Relaxed surfaces of IrTeSn (P21/c)

Miller indices refer to the conventional cell with roughly a = 6.6 Å, b = 6.5 Å, c = 6.7 Å, beta = 115.0°. A slab's termination, or an adsorbate's site, needn't be the most stable one. Unless it was free, the lattice is the bulk crystal's, which may come from another functional.

A (100) slab with C added as an adsorbate (1 C, 8 Ir, 8 Sn and 8 Te atoms), relaxed in RPBE with the first 16 atoms held:
25
Lattice="6.692 0 0 0 6.8483 0 0 0 24.7949" pbc="T T F"
Te 4.237 0.068 5.787
Te 5.801 3.492 5.787
Ir 6.565 1.091 6.563
Ir 3.473 4.515 6.563
Sn 2.348 2.095 7.064
Sn 0.998 5.519 7.064
Sn 5.626 1.143 8.956
Sn 4.412 4.567 8.956
Ir 3.319 2.209 9.789
Ir 0.027 5.633 9.789
Te 0.863 3.155 10.155
Te 2.483 6.579 10.155
Te 4.21 3.091 12.139
Te 5.829 6.515 12.139
Ir 3.373 0.613 12.506
Ir 6.665 4.037 12.506
Sn 0.954 1.598 13.367
Sn 2.386 5.075 13.473
Sn 3.931 1.165 15.01
Sn 6.008 3.887 15.196
Ir 6.549 1.067 15.874
Ir 3.8 5.351 15.867
C 5.254 6.489 16.128
Te 1.254 5.708 16.681
Te 2.115 2.403 16.784

A (100) slab with C added as an adsorbate (1 C, 8 Ir, 8 Sn and 8 Te atoms), relaxed in RPBE with the first 16 atoms held:
25
Lattice="6.692 0 0 0 6.8483 0 0 0 24.7949" pbc="T T F"
Te 4.237 0.068 5.787
Te 5.801 3.492 5.787
Ir 6.565 1.091 6.563
Ir 3.473 4.515 6.563
Sn 2.348 2.095 7.064
Sn 0.998 5.519 7.064
Sn 5.626 1.143 8.956
Sn 4.412 4.567 8.956
Ir 3.319 2.209 9.789
Ir 0.027 5.633 9.789
Te 0.863 3.155 10.155
Te 2.483 6.579 10.155
Te 4.21 3.091 12.139
Te 5.829 6.515 12.139
Ir 3.373 0.613 12.506
Ir 6.665 4.037 12.506
Sn 2.312 5.123 13.326
Sn 1.033 1.641 13.381
Sn 4.257 0.688 15.14
Sn 5.84 3.793 15.168
Ir 0.064 1.364 15.796
Ir 3.04 4.634 15.891
C 4.343 5.543 16.629
Te 0.687 5.769 16.66
Te 2.36 2.224 16.82

A (100) slab (8 Ir, 8 Sn and 8 Te atoms), relaxed in RPBE with the first 16 atoms held:
24
Lattice="6.692 0 0 0 6.8483 0 0 0 24.7949" pbc="T T F"
Te 4.237 0.068 5.787
Te 5.801 3.492 5.787
Ir 6.565 1.091 6.563
Ir 3.473 4.515 6.563
Sn 2.348 2.095 7.064
Sn 0.998 5.519 7.064
Sn 5.626 1.143 8.956
Sn 4.412 4.567 8.956
Ir 3.319 2.209 9.789
Ir 0.027 5.633 9.789
Te 0.863 3.155 10.155
Te 2.483 6.579 10.155
Te 4.21 3.091 12.139
Te 5.829 6.515 12.139
Ir 3.373 0.613 12.506
Ir 6.665 4.037 12.506
Sn 1.066 1.68 13.339
Sn 2.281 5.104 13.337
Sn 4.35 0.715 15.236
Sn 5.699 4.139 15.226
Ir 0.135 1.716 15.736
Ir 3.221 5.138 15.73
Te 2.457 2.74 16.519
Te 0.901 6.163 16.514
